Relaxed structures: amorphous SiO2/HfO2 with an oxide layer of 50% Cs and 50% Na

Each slab has the added oxide between SiO2 below and HfO2 above. Learned potentials melted, quenched and relaxed it. DFT then relaxed only its middle, for up to 12 steps.

A slab (Cs4Hf24Na4O100Si24), relaxed in r2SCAN:
156
Lattice="10.5 0 0 0 10.5 0 0 0 30" pbc="T T F"
O 8.5 3.417 5.212
O 6.526 1.433 5.73
Si 7.221 2.867 6.131
O 3.839 0.305 6.3
O 5.876 3.805 6.344
Si 9.366 3.855 6.601
Si 5.399 0.698 6.696
O 0.466 3.497 6.821
O 9.153 5.465 6.753
O 6.089 9.77 6.964
O 1.533 9.385 7.151
Si 2.679 0.043 7.447
O 3.312 3.668 7.444
O 8.234 2.994 7.483
O 7.688 7.738 7.542
O 1.906 1.447 7.679
Si 1.785 3.06 7.746
Si 4.943 3.433 7.655
O 5.182 1.82 7.886
Si 8.811 6.591 7.874
O 10.291 7.312 8.066
Si 6.584 8.789 8.131
Si 1.046 8.331 8.329
O 5.672 4.279 8.834
O 2.461 7.602 8.773
O 5.242 8.067 8.754
O 3.459 9.999 8.793
O 8.081 5.749 9.072
O 1.367 3.552 9.242
O 7.314 9.8 9.18
Si 3.756 8.474 9.325
Na 8.322 1.748 9.471
O 0.505 9.265 9.543
Si 6.854 4.915 9.81
O 7.583 3.636 10.557
Si 1.042 3.704 10.808
Si 7.374 9.816 10.827
O 6.204 5.891 10.88
O 9.798 7.353 10.942
O 3.865 8.451 10.91
O 10.055 3.034 11.013
Si 10.288 8.907 10.989
O 8.965 9.863 11.122
O 0.909 5.276 11.199
O 6.656 0.691 11.303
O 6.55 8.58 11.408
O 2.203 2.978 11.616
Si 8.696 3.608 11.781
O 4.159 4.724 11.805
Si 10.242 6.134 11.928
Si 5.031 8.501 12.049
O 4.519 2.048 12.198
O 9.009 5.133 12.216
Si 5.458 5.587 12.346
O 0.726 9.065 12.287
Si 3.561 3.385 12.511
Si 5.586 0.91 12.572
O 4.97 7.119 12.85
O 4.854 9.94 12.799
O 8.391 2.583 12.927
O 6.31 4.878 13.427
O 0.187 6.737 13.351
Si 0.824 8.226 13.759
Cs 1.805 0.934 13.871
O 6.39 1.242 13.906
O 3.162 3.588 14.003
Si 7.867 1.884 14.338
O 2.235 8.044 14.389
O 8.862 0.601 14.533
Na 2.423 5.578 14.821
O 10.305 8.943 14.796
Cs 8.172 5.904 15.313
O 7.708 2.871 15.531
Si 9.079 9.815 15.534
O 7.829 8.934 15.802
O 0.562 2.17 16.018
Cs 4.87 8.174 16.082
Cs 4.813 2.862 16.211
Na 1.283 8.007 16.898
O 9.882 10.42 16.915
Si 0.742 1.01 17.031
O 2.577 5.937 16.999
O 2.146 0.168 17.095
Na 8.966 2.674 17.253
O 0.459 1.455 18.6
O 4.449 1.26 18.842
O 7.784 1.27 18.835
Hf 2.593 5.404 18.799
O 4.604 6.557 18.818
O 0.541 6.678 18.772
O 7.888 4.01 18.92
O 0.789 4.144 18.946
O 4.347 4.061 18.919
O 7.824 6.489 18.907
O 4.396 9.265 18.887
O 7.78 9.285 19.003
O 0.844 9.393 19.051
Hf 2.729 10.465 19.11
Hf 9.482 10.491 19.25
Hf 6.107 0.096 19.37
Hf 6.114 5.338 19.386
Hf 9.577 5.383 19.384
O 2.477 1.484 20.397
Hf 7.84 2.624 20.443
Hf 0.833 2.734 20.403
Hf 4.259 2.684 20.402
O 2.571 6.774 20.365
Hf 0.832 7.905 20.42
Hf 4.341 7.857 20.409
Hf 7.826 7.882 20.468
O 9.58 1.48 20.658
O 6.089 1.505 20.764
O 6.108 6.723 20.83
O 9.565 6.739 20.834
O 2.57 3.941 20.898
O 6.081 3.998 20.896
O 9.575 4.011 20.919
O 2.658 9.249 20.862
O 6.057 9.261 20.907
O 9.544 9.251 20.888
O 0.829 2.849 22.57
O 4.327 2.841 22.572
O 7.823 2.845 22.575
O 0.828 8.099 22.571
O 4.328 8.093 22.563
O 7.828 8.097 22.567
O 0.829 0.125 22.757
O 4.329 0.12 22.765
O 7.83 0.124 22.76
O 0.827 5.376 22.768
O 4.327 5.367 22.759
O 7.829 5.372 22.762
Hf 2.578 9.507 23.049
Hf 6.08 9.506 23.049
Hf 9.579 9.508 23.05
Hf 2.575 4.257 23.054
Hf 6.078 4.252 23.053
Hf 9.579 4.259 23.055
Hf 4.329 6.84 24.147
Hf 0.83 1.592 24.152
Hf 4.329 1.59 24.156
Hf 7.829 1.59 24.155
Hf 0.829 6.846 24.156
Hf 7.829 6.843 24.15
O 2.575 2.884 24.528
O 6.074 2.885 24.532
O 9.58 2.884 24.526
O 2.58 8.136 24.522
O 6.077 8.135 24.521
O 9.578 8.137 24.523
O 2.577 0.442 24.578
O 6.081 0.443 24.577
O 9.579 0.442 24.578
O 2.58 5.695 24.579
O 6.078 5.694 24.573
O 9.576 5.696 24.584

A slab (Cs4Hf24Na4O100Si24), relaxed in r2SCAN:
156
Lattice="10.5 0 0 0 10.5 0 0 0 29" pbc="T T F"
O 8.848 3.365 5.138
O 1.021 2.878 5.158
O 9.662 0.844 5.289
O 3.728 3.622 5.324
O 1.872 5.429 5.345
O 8.934 8.699 5.286
O 8.555 5.945 5.368
O 5.6 1.878 5.626
O 6.349 4.383 5.62
Si 10.038 2.383 5.678
Si 2.183 3.877 5.754
Si 7.954 4.515 5.885
O 3.03 7.819 5.972
Si 8.817 10.15 6.021
Si 5.149 3.364 6.072
Si 9.135 7.288 6.087
O 4.617 9.996 6.141
O 7.244 10.468 6.137
Si 1.817 6.752 6.3
O 0.26 7.228 6.265
Si 5.798 0.552 6.517
Si 4.233 8.568 6.807
O 5.679 7.827 7.002
O 10.024 2.492 7.306
O 2.139 3.711 7.375
O 8.223 7.359 7.446
O 8.171 4.303 7.5
O 9.385 9.998 7.522
O 4.959 3.397 7.7
O 2.187 6.271 7.812
O 5.723 0.973 8.099
Si 9.48 3.697 8.248
Si 6.803 7.678 8.171
O 3.749 8.803 8.321
O 1.15 9.013 8.319
O 0.044 4.913 8.351
Si 1.66 4.864 8.407
Na 1.589 1.679 8.543
Si 5.069 2.246 8.822
Si 10.202 9.527 8.803
O 6.898 9.066 8.966
O 6.375 6.559 9.274
Si 2.47 8.728 9.3
O 3.657 1.838 9.521
O 8.896 3.254 9.679
O 0.241 0.367 9.754
O 2.444 4.824 9.809
O 9.275 8.773 9.867
O 6.141 2.517 9.971
O 2.034 7.449 10.163
O 2.896 9.976 10.176
Si 7.743 9.1 10.358
Si 3.514 0.789 10.848
O 0.587 2.704 10.837
O 7.366 0.054 10.934
Si 2.06 6.018 10.927
Si 6.67 6.424 10.899
O 7.517 5.053 11.002
Si 6.497 1.403 11.147
Si 8.286 3.659 11.147
Si 0.601 1.077 11.305
O 0.603 5.451 11.347
O 7.423 7.824 11.295
O 4.975 0.941 11.592
O 2.258 1.16 11.749
O 7.553 2.389 11.871
O 5.466 6.24 11.93
Si 0.529 3.908 11.976
O 4.213 8.638 12.11
O 3.038 6.135 12.16
O 9.397 3.926 12.322
O 10.275 0.547 12.499
Si 4.263 7.185 12.655
Na 4.504 4.187 12.843
O 1.721 3.763 12.994
O 6.327 3.418 13.942
O 4.226 7.026 14.27
Cs 3.156 10.123 14.389
Hf 8.326 3.532 14.452
O 10.287 3.222 14.702
O 3.779 4.048 14.913
Cs 10.162 7.285 15.049
Hf 1.713 3.696 15.083
O 8.207 5.275 15.195
Na 10.374 1.125 15.477
O 7.625 2.273 15.828
Hf 5.54 3.181 15.798
O 4.538 1.546 15.943
O 1.835 5.501 15.891
Hf 3.874 5.914 15.923
O 1.865 2.052 16.145
Cs 6.749 9.64 16.132
O 5.732 5.28 16.24
Hf 7.644 5.292 17.204
O 9.45 0.586 17.421
O 8.445 7.145 17.356
O 9.069 3.968 17.481
O 3.872 7.201 17.466
Hf 3.23 1.603 17.605
O 3.863 3.623 17.633
O 4.209 10.373 17.76
Hf 8.258 2.168 17.912
O 6.53 3.482 17.885
Na 2.511 8.975 18.235
O 1.626 0.568 18.538
O 6.81 0.941 18.558
O 6.452 5.97 18.877
Cs 1.008 4.773 18.967
O 6.406 8.643 19.129
Hf 10.302 0.287 19.231
Hf 5.064 3.839 19.231
Hf 4.867 7.218 19.238
Hf 8.153 7.405 19.299
Hf 5.37 10.451 19.363
O 4.239 1.961 19.618
O 9.285 1.923 19.699
O 9.34 9.027 19.692
O 3.978 5.45 19.798
O 8.968 5.734 19.794
O 3.929 8.908 19.878
O 0.003 0.252 21.424
O 5.256 0.255 21.443
O 0.004 3.747 21.428
O 5.254 3.754 21.443
O 5.257 7.249 21.442
O 0.004 7.253 21.426
O 7.975 0.248 21.627
O 2.728 0.251 21.631
O 2.73 3.748 21.633
O 7.975 3.75 21.621
O 7.976 7.248 21.618
O 2.731 7.253 21.632
Hf 3.846 1.999 21.929
Hf 9.093 2 21.906
Hf 3.847 5.501 21.926
Hf 9.094 5.499 21.905
Hf 3.844 9.002 21.925
Hf 9.092 8.999 21.905
Hf 1.252 0.249 23.014
Hf 6.511 0.247 23.025
Hf 1.256 3.746 23.016
Hf 6.511 3.749 23.022
Hf 1.255 7.25 23.013
Hf 6.513 7.246 23.02
O 2.403 1.997 23.45
O 5.217 2.003 23.402
O 7.659 2 23.439
O 10.461 1.999 23.381
O 2.402 5.499 23.442
O 5.215 5.501 23.402
O 7.66 5.499 23.436
O 10.462 5.5 23.38
O 2.401 9 23.446
O 5.215 9.002 23.397
O 7.659 8.993 23.439
O 10.46 9.005 23.379

A slab (Cs4Hf24Na4O100Si24), relaxed in r2SCAN:
156
Lattice="10.5 0 0 0 10.5 0 0 0 30" pbc="T T F"
O 0.058 4.29 5.475
O 0.013 8.662 5.467
O 8.322 10.027 5.546
O 9.067 2.102 5.583
O 1.52 6.485 5.718
O 8.272 7.332 5.741
O 2.605 4.09 5.84
O 2.578 8.879 5.807
O 6.614 1.457 5.864
O 8.034 4.657 5.937
Si 9.26 3.594 6.144
Si 9.034 8.709 6.117
Si 8.101 0.973 6.22
Si 1.323 4.971 6.215
Si 1.286 8.006 6.195
O 4.821 10.1 6.23
O 4.25 2.17 6.324
O 4.728 7.453 6.361
Si 5.319 1.043 6.72
O 4.949 4.838 6.663
Si 8.076 6.075 6.744
Si 3.943 8.838 6.657
Si 3.852 3.66 6.752
Si 5.199 6.271 7.367
O 6.773 6.34 7.628
O 9.126 8.83 7.741
O 8.233 0.871 7.842
O 9.481 3.463 7.761
O 1.112 4.947 7.843
O 9.29 6.03 7.826
O 1.049 8.034 7.808
O 3.565 8.89 8.236
O 5.707 0.946 8.31
O 3.523 3.583 8.312
Si 10.117 4.784 8.465
Si 10.39 8.672 8.744
O 4.507 6.543 8.814
Si 7.152 0.854 9.061
O 1.491 1.993 9.089
O 0.269 10.167 9.213
Si 3.98 7.939 9.477
Si 2.705 2.993 9.561
O 7.448 2.157 9.97
O 10.39 4.925 10.033
O 10.046 7.734 9.994
Si 0.667 0.955 10.064
O 6.996 10.12 10.116
O 2.306 4.272 10.442
O 2.664 7.989 10.398
O 5.337 8.096 10.378
O 4.401 10.359 10.598
O 9.916 1.694 10.733
O 3.65 2.246 10.678
Si 5.762 9.527 10.989
O 1.777 0.487 11.171
Si 1.067 4.947 11.192
Cs 5.731 4.991 11.236
Si 8.446 2.223 11.286
Si 3.352 0.807 11.366
O 8.473 3.842 11.605
Si 9.621 7.778 11.594
O 1.834 6.195 11.939
Si 2.041 7.81 11.888
O 8.309 8.514 11.938
O 9.551 6.227 12.142
O 0.571 8.406 12.216
O 0.437 4.11 12.43
O 7.93 1.452 12.538
O 5.646 9.432 12.629
Si 9.384 4.692 12.687
O 3.132 8.421 12.945
O 3.623 0.556 12.957
Na 7.785 9.97 13.38
Si 4.21 9.584 13.462
O 8.9 4.55 14.165
Na 8.317 2.454 14.409
O 4.366 9.546 15.037
Cs 1.779 5.315 15.052
Cs 0.98 10.408 15.374
Cs 7.721 6.873 15.544
O 8.111 9.648 15.466
O 4.689 5.708 15.84
O 9.179 1.669 16.237
Na 6.02 4.034 16.7
Hf 8.067 0.157 17.038
Hf 4.42 9.787 17.129
O 3.168 0.814 17.261
O 0.519 4.508 17.442
O 6.078 0.578 17.531
Hf 4.343 6.531 17.493
O 2.982 8.164 17.545
O 8.088 4.459 17.571
O 5.715 8.113 17.622
Hf 9.641 3.06 17.664
O 0.731 1.889 18.322
O 2.981 5.192 18.392
O 8.807 9.416 18.418
O 8.152 1.752 18.606
O 5.654 5.22 18.596
Hf 2.563 1.677 18.946
O 9.806 6.386 19.186
O 4.299 9.664 19.159
O 4.573 2.593 19.321
Hf 0.863 5.026 19.331
Hf 6.424 1.526 19.419
Hf 8.034 5.145 19.409
O 9.654 3.858 19.605
O 7.414 7.137 19.704
Hf 5.795 8.333 19.701
Hf 2.628 8.494 19.693
Na 9.912 0.794 19.83
Hf 4.238 4.637 19.818
O 4.29 7.038 19.826
Hf 9.298 8.19 19.857
O 0.633 8.871 19.866
O 2.292 0.233 20.195
O 2.27 3.524 20.246
O 6.537 10.199 20.224
O 6.897 3.519 20.29
O 1.849 6.548 20.441
O 8.328 0.998 21.479
O 3.324 8.891 21.636
O 0.494 1.442 21.667
O 0.303 4.769 21.732
O 8.446 5.769 21.805
O 5.029 4.983 21.922
O 8.618 8.599 21.861
O 5.934 8.357 22.003
Hf 1.537 3.152 22.167
Hf 6.521 3.464 22.188
Hf 1.822 10.306 22.203
O 5.826 1.542 22.343
Hf 6.963 10.203 22.27
Hf 1.429 6.413 22.425
O 0.971 8.382 22.539
O 2.849 1.702 22.694
Hf 7.1 6.886 22.95
Hf 9.52 1.388 23.113
O 8.154 2.883 23.235
O 2.465 4.608 23.174
Hf 9.309 4.696 23.33
Hf 4.308 8.522 23.406
O 7.031 4.959 23.637
O 3.012 6.936 23.632
Hf 9.693 8.666 23.572
Hf 4.319 5.196 23.737
O 0.341 10.438 23.724
Hf 4.436 1.293 23.776
O 0.117 3.076 23.756
O 10.392 6.356 23.816
O 8.343 10.344 23.779
O 3.114 10.085 23.936
O 5.627 10.103 23.896
O 5.397 6.909 24.169
O 4.766 3.243 24.251
O 8.159 7.644 24.343

A slab (Cs4Hf24Na4O100Si24), relaxed in r2SCAN:
156
Lattice="10.5 0 0 0 10.5 0 0 0 29" pbc="T T F"
O 4.976 3.59 5.149
O 7.311 4.863 5.2
O 5.118 6.359 5.209
O 5.819 0.955 5.35
O 6.064 8.851 5.261
O 8.28 0.032 5.481
O 0.345 1.408 5.527
O 8.697 2.614 5.455
O 3.318 1.573 5.627
Si 5.746 4.946 5.665
Si 4.845 2.131 5.901
Si 5.002 7.804 5.938
O 3.46 8.271 5.864
Si 6.719 10.214 5.886
Si 9.296 1.217 6.031
Si 8.514 4.124 6.012
O 9.864 5.05 5.958
Si 1.825 1.175 6.205
O 1.703 10.051 6.21
O 1.164 7.209 6.416
Si 2.095 8.552 6.691
Si 0.31 5.913 6.99
O 5.679 4.941 7.298
O 5.481 2.404 7.411
O 1.847 2.175 7.493
O 7.958 3.794 7.509
O 5.318 7.782 7.538
O 6.62 9.999 7.523
O 9.252 0.925 7.66
O 1.253 4.799 7.722
Si 6.4 3.652 7.982
O 9.771 6.56 8.015
O 2.117 8.838 8.289
Si 1.799 3.466 8.471
Si 5.643 9.071 8.472
O 8.858 8.914 8.689
O 4.357 10.012 8.79
Si 8.83 0.024 8.954
O 3.285 4.086 9.127
Si 9.106 7.395 9.176
O 7.745 6.591 9.547
Si 2.892 9.58 9.48
O 6.464 3.567 9.568
O 2.269 0.513 9.786
O 7.544 0.552 9.838
Na 4.648 1.672 9.818
O 1.105 2.865 9.823
O 5.101 6.12 9.778
O 6.149 8.542 9.883
O 10.085 0.191 9.955
Si 3.943 5.06 10.321
Si 6.359 6.993 10.293
O 10.159 7.381 10.383
Si 1.88 1.754 10.81
O 2.912 8.613 10.751
O 2.831 5.969 11.039
Si 6.372 3.7 11.197
O 4.881 4.274 11.427
Si 10.04 0.238 11.549
Si 7.239 0.739 11.49
O 3.191 2.24 11.482
O 6.445 2.174 11.678
O 0.85 1.099 11.945
O 7.537 4.548 11.949
O 6.633 6.922 11.894
Si 2.777 7.398 11.886
Si 10.239 7.638 11.963
O 8.743 1.012 12.124
O 9.952 9.239 12.195
O 6.385 10.17 12.205
O 1.23 7.386 12.484
O 9.14 6.685 12.683
Si 7.66 5.982 12.78
O 3.798 7.638 13.038
Na 5.839 8.435 13.37
Cs 4.211 0.982 13.812
O 7.259 5.813 14.309
Cs 0.071 0.047 14.733
Cs 7.46 2.853 15.406
O 6.669 8.32 15.458
Cs 3.536 7.75 15.893
O 5.879 0.296 16.331
Hf 7.267 6.593 16.288
O 8.83 0.432 16.743
O 8.944 7.971 16.73
O 3.359 1.774 16.9
O 8.571 5.137 16.898
Hf 7.335 9.525 16.951
O 5.574 5.841 17.115
O 1.159 9.503 17.088
Na 3.772 4.159 17.598
Hf 1.969 0.736 17.721
Hf 5.106 1.034 17.996
O 5.642 2.955 18.013
O 0.44 2.024 18.101
Hf 10.379 8.311 18.061
O 6.669 7.929 18.179
O 3.684 9.97 18.177
O 0.108 6.331 18.58
O 7.02 0.343 18.655
Hf 8.985 1.026 18.675
O 3.353 6.47 18.7
Hf 8.949 4.842 18.783
O 8.21 2.937 18.952
Hf 5.425 6.481 19.03
O 9.303 9.491 19.11
O 2.204 4.125 19.252
O 7.234 5.39 19.466
O 2.214 0.864 19.72
Hf 6.257 3.206 19.845
Hf 1.768 6.011 19.762
O 1.478 8.186 19.778
Hf 3.049 9.35 19.933
Hf 1.131 2.658 20.02
O 5.143 1.458 20.152
O 4.969 4.693 20.243
Na 7.118 9.22 20.192
O 10.385 4.445 20.294
O 4.703 8.214 20.269
O 10.058 1.351 20.37
O 3.306 2.915 21.91
O 8.557 2.911 21.909
O 3.308 6.408 21.905
O 8.556 6.413 21.905
O 3.306 9.924 21.902
O 8.554 9.923 21.901
O 0.581 2.913 22.108
O 5.832 2.91 22.099
O 0.578 6.41 22.102
O 5.83 6.406 22.106
O 0.579 9.915 22.099
O 5.828 9.909 22.102
Hf 4.713 1.16 22.391
Hf 9.963 1.163 22.393
Hf 4.713 4.657 22.396
Hf 9.965 4.66 22.397
Hf 4.719 8.158 22.392
Hf 9.966 8.163 22.389
Hf 2.05 2.912 23.496
Hf 7.296 2.908 23.491
Hf 2.051 6.41 23.488
Hf 7.301 6.407 23.49
Hf 2.05 9.915 23.486
Hf 7.301 9.912 23.488
O 0.897 1.16 23.92
O 3.339 1.163 23.864
O 6.146 1.16 23.917
O 8.588 1.16 23.866
O 0.9 4.664 23.922
O 3.341 4.662 23.868
O 6.149 4.656 23.921
O 8.588 4.662 23.865
O 0.904 8.163 23.911
O 3.343 8.164 23.858
O 6.154 8.158 23.917
O 8.593 8.164 23.858

A slab (Cs4Hf24Na4O100Si24), relaxed in r2SCAN:
156
Lattice="10.5 0 0 0 10.5 0 0 0 30" pbc="T T F"
O 4.485 0.013 5.09
O 4.401 7.62 5.153
O 4.502 2.638 5.636
O 2.312 8.982 5.73
Si 3.951 9.093 5.689
O 3.802 5.15 5.832
Si 5.057 1.201 6.087
O 6.688 1.162 6.252
Si 4.222 6.594 6.433
O 2.048 3.235 6.464
Si 3.596 3.694 6.481
O 0.42 6.954 6.867
Si 1.615 8.083 6.939
O 8.996 0.065 7.139
O 10.227 4.294 7.09
O 5.656 6.439 7.176
O 4.698 9.013 7.153
O 2.917 7.122 7.348
O 8.428 6.353 7.365
Si 7.608 0.792 7.568
O 4.47 0.941 7.604
Si 0.862 3.185 7.565
Si 9.959 5.845 7.606
O 0.477 1.61 7.747
O 0.916 9.347 7.74
Si 10.395 0.1 8.001
O 4.059 3.789 8.028
Si 6.963 6.134 8.068
Si 5.059 10.08 8.3
O 8.03 2.126 8.439
O 6.933 4.547 8.358
O 6.671 10.283 8.467
O 1.39 3.783 8.991
O 10.228 5.815 9.189
Si 7.319 3.296 9.342
Si 4.308 3.148 9.49
O 6.925 6.932 9.52
O 4.357 9.573 9.614
O 9.899 10.45 9.556
O 5.838 2.676 9.719
Si 1.026 5.16 9.915
O 3.439 1.838 10
O 2.015 6.346 10.311
Na 10.279 2.267 10.555
O 8.255 3.46 10.591
O 3.937 4.324 10.551
O 0.707 8.436 10.562
Si 9.908 9.343 10.776
Si 7.215 7.498 11.027
O 8.577 8.433 10.961
Si 4.545 9.102 11.143
O 0.527 4.488 11.326
O 3.496 7.953 11.439
O 6.046 8.584 11.431
Si 1.865 7.71 11.502
Si 3.429 1.355 11.557
O 4.287 0.015 11.938
O 1.867 1.156 11.957
O 10.056 10.354 12.07
Si 3.983 4.151 12.162
O 7.295 6.382 12.227
O 4.206 2.524 12.403
Cs 7.148 1.294 12.526
Na 8.876 4.361 12.466
Si 1.157 5.124 12.724
O 1.346 6.722 12.693
O 1.759 9.112 12.726
Si 1.026 0.016 12.841
O 5.076 5.103 12.776
O 2.586 4.405 12.909
Si 6.483 5.511 13.51
O 0.073 4.835 13.826
O 7.234 4.153 13.914
O 0.804 0.623 14.305
O 9.055 2.083 14.567
O 6.207 6.483 14.748
Cs 8.744 8.676 14.912
Cs 3.02 7.914 15.286
Si 10.397 1.608 15.352
Cs 3.598 2.434 15.423
O 0.734 2.9 15.805
Hf 0.416 5.009 15.821
Hf 7.72 3.018 15.965
O 2.368 5.117 15.996
O 0.258 7.063 16.149
O 8.908 4.707 16.382
O 7.18 1.106 16.495
O 10.052 0.668 16.618
O 6.113 4.002 16.592
Hf 6.166 6.012 16.822
Na 5.777 9.817 17.011
O 6.951 7.867 17.059
O 4.36 6.203 17.323
O 8.427 2.765 17.907
O 3.148 3.174 18.041
O 0.69 5.046 18.017
Hf 2.777 5.182 17.997
Hf 8.628 0.662 18.081
Hf 0.174 7.544 18.087
O 9.349 9.05 18.131
O 2.766 0.005 18.37
O 9.048 6.475 18.432
O 2.191 7.329 18.372
Hf 9.357 4.456 18.512
Na 5.499 3.255 18.729
O 7.119 9.927 18.82
Hf 7.678 7.887 18.919
O 6.481 6.094 18.95
O 4.622 8.48 19.154
Hf 2.438 1.77 19.278
Hf 2.598 8.941 19.665
O 9.409 1.293 19.822
O 3.669 5.092 19.962
O 5.943 1.525 20.101
O 0.635 8.457 20.114
O 1.211 3.207 20.183
Hf 4.911 6.666 20.224
Hf 5.668 10.03 20.214
O 9.181 4.705 20.365
O 1.388 0.579 20.709
O 3.697 2.315 20.691
O 6.524 8.184 20.793
O 3.763 10.116 20.993
O 8.932 7.36 21.092
O 3.268 7.529 21.278
Hf 10.414 2.037 21.377
Hf 2.665 3.824 21.683
Hf 10.057 5.617 21.935
O 5.844 5.975 21.917
Hf 10.071 8.977 21.914
Hf 5.369 2.078 21.976
O 6.198 0.03 22.089
O 1.654 5.401 22.234
Hf 2.557 0.31 22.469
O 9.747 3.734 22.515
O 9.706 0.566 22.612
O 1.805 2.238 22.642
Hf 7.419 7.353 22.551
O 4.439 3.862 22.743
O 7.227 2.441 22.807
O 1.272 9.365 22.773
O 0.185 7.276 23.021
Hf 2.276 7.434 23.024
O 8.361 9.032 23.168
O 4.273 1.052 23.293
O 8.483 5.775 23.257
Hf 7.995 0.691 23.727
O 3.393 9.166 23.725
Hf 5.313 9.617 23.706
Hf 5.08 5.575 23.766
Hf 8.119 3.817 23.942
O 5.878 7.645 23.877
O 3.326 6.306 24.269
O 6.465 4.576 24.741
O 8.718 2.162 24.846
O 6.553 10.498 24.897

A slab (Cs4Hf24Na4O100Si24), relaxed in r2SCAN:
156
Lattice="10.5 0 0 0 10.5 0 0 0 29" pbc="T T F"
O 0.985 2.749 5.088
O 1.237 5.369 5.215
O 4.037 5.784 5.286
O 2.299 7.861 5.44
O 2.121 0.061 5.462
O 10.129 0.573 5.463
O 9.185 4.072 5.671
Si 1.067 1.28 5.798
Si 0.334 4.105 5.785
O 6.572 4.59 5.774
Si 2.515 6.272 5.763
O 6.233 7.219 5.834
O 8.583 8.67 5.768
O 7.373 2.01 5.85
Si 5.492 5.781 6.1
Si 7.741 3.559 6.302
Si 1.964 9.177 6.337
O 6.373 9.893 6.307
Si 9.562 9.841 6.376
Si 7.108 8.425 6.466
Si 7.122 0.737 6.865
O 0.416 9.106 6.887
O 8.574 0.166 7.392
O 1.441 1.63 7.366
O 0.587 4.054 7.386
O 2.531 6.176 7.381
O 5.068 5.57 7.66
O 2.905 9.26 7.663
O 3.155 3.699 7.931
O 7.752 3.458 7.957
O 7.347 8.009 8.026
O 6.284 1.317 8.122
Si 1.657 3.068 8.103
Si 3.575 5.255 8.215
Si 6.874 2.551 9.002
Si 2.809 10.101 9.111
O 3.007 1.148 9.229
Na 9.301 4.877 9.402
Si 7.091 7.199 9.432
O 6.898 5.62 9.584
O 1.298 3.357 9.706
O 5.761 3.485 9.689
O 3.465 5.808 9.683
O 1.378 9.511 9.698
O 7.858 2.069 10.214
O 8.5 7.527 10.178
O 5.885 7.884 10.222
O 3.917 9.469 10.164
O 9.45 10.059 10.714
Na 4.381 1.728 10.889
Si 6.39 4.515 10.939
Si 0.535 9.645 11.032
Si 4.708 8.485 11.103
Si 1.293 3.781 11.281
Si 3.662 5.802 11.256
Si 8.978 8.59 11.261
O 10.353 4.506 11.467
O 7.85 4.946 11.65
O 5.127 5.285 11.651
O 3.658 7.364 11.747
O 0.019 8.173 11.679
Si 7.542 2.092 11.846
O 2.45 4.864 11.786
O 6.279 3.086 11.995
O 1.234 10.48 12.174
O 1.412 2.578 12.325
O 7.144 0.627 12.364
O 5.381 9.171 12.413
Si 9.09 4.365 12.544
O 7.968 8.638 12.534
O 8.798 2.729 12.665
O 3.565 1.021 12.827
Si 2.013 1.187 12.961
Si 6.8 9.704 13.041
Na 3.207 8.948 13.566
Na 9.866 7.346 13.779
O 9.358 5.127 13.893
O 1.533 1.029 14.52
O 1.143 8.4 14.506
O 6.725 9.731 14.622
Cs 2.113 5.772 15.143
Cs 6.593 6.433 15.255
O 9.41 10.201 15.409
Cs 4.477 1.368 15.527
O 3.978 8.144 15.454
Hf 0.828 9.922 15.514
Cs 9.777 2.928 16.027
Hf 7.724 9.856 16.449
O 8.494 8.251 17.186
O 1.976 9.681 17.185
Hf 3.86 8.329 17.301
O 5.752 9.55 17.387
O 8.182 0.908 17.536
O 5.174 6.809 17.748
O 2.321 6.995 17.74
O 1.965 1.75 18.054
O 5.349 1.621 18.186
O 9.046 6.022 18.35
O 9.075 2.972 18.951
O 10.289 9.819 19.036
Hf 1.778 10.493 19.019
Hf 8.896 8.009 19.099
O 0.93 4.566 19.188
O 3.717 9.707 19.152
Hf 5.679 10.402 19.187
O 3.89 4.328 19.3
O 6.686 4.412 19.336
Hf 8.913 0.955 19.38
Hf 5.417 6.058 19.482
Hf 1.861 6.295 19.457
O 7.596 9.629 19.483
Hf 5.355 2.904 19.601
Hf 2.01 2.977 19.567
Hf 8.712 4.715 19.646
O 0.471 1.642 20.103
O 7.002 1.622 20.128
O 3.702 6.923 20.139
O 7.226 6.939 20.066
O 0.195 7.22 20.067
O 3.653 1.838 20.179
O 1.939 0.325 21.716
O 5.448 0.328 21.713
O 8.949 0.328 21.709
O 1.937 5.577 21.717
O 5.446 5.582 21.713
O 8.944 5.581 21.72
O 1.942 2.849 21.916
O 5.444 2.853 21.906
O 8.943 2.855 21.907
O 1.952 8.102 21.912
O 5.451 8.105 21.904
O 8.954 8.103 21.912
Hf 0.191 1.735 22.199
Hf 3.694 1.737 22.201
Hf 7.196 1.737 22.195
Hf 0.201 6.985 22.206
Hf 3.701 6.988 22.199
Hf 7.2 6.988 22.2
Hf 1.943 4.32 23.301
Hf 5.446 4.322 23.295
Hf 8.943 4.321 23.301
Hf 1.952 9.571 23.301
Hf 5.454 9.57 23.296
Hf 8.954 9.573 23.297
O 0.195 0.359 23.67
O 3.697 0.362 23.669
O 7.205 0.362 23.664
O 0.189 3.168 23.727
O 3.697 3.172 23.726
O 7.192 3.171 23.723
O 0.195 5.61 23.678
O 3.693 5.612 23.667
O 7.192 5.614 23.673
O 0.205 8.418 23.733
O 3.707 8.42 23.727
O 7.2 8.421 23.725
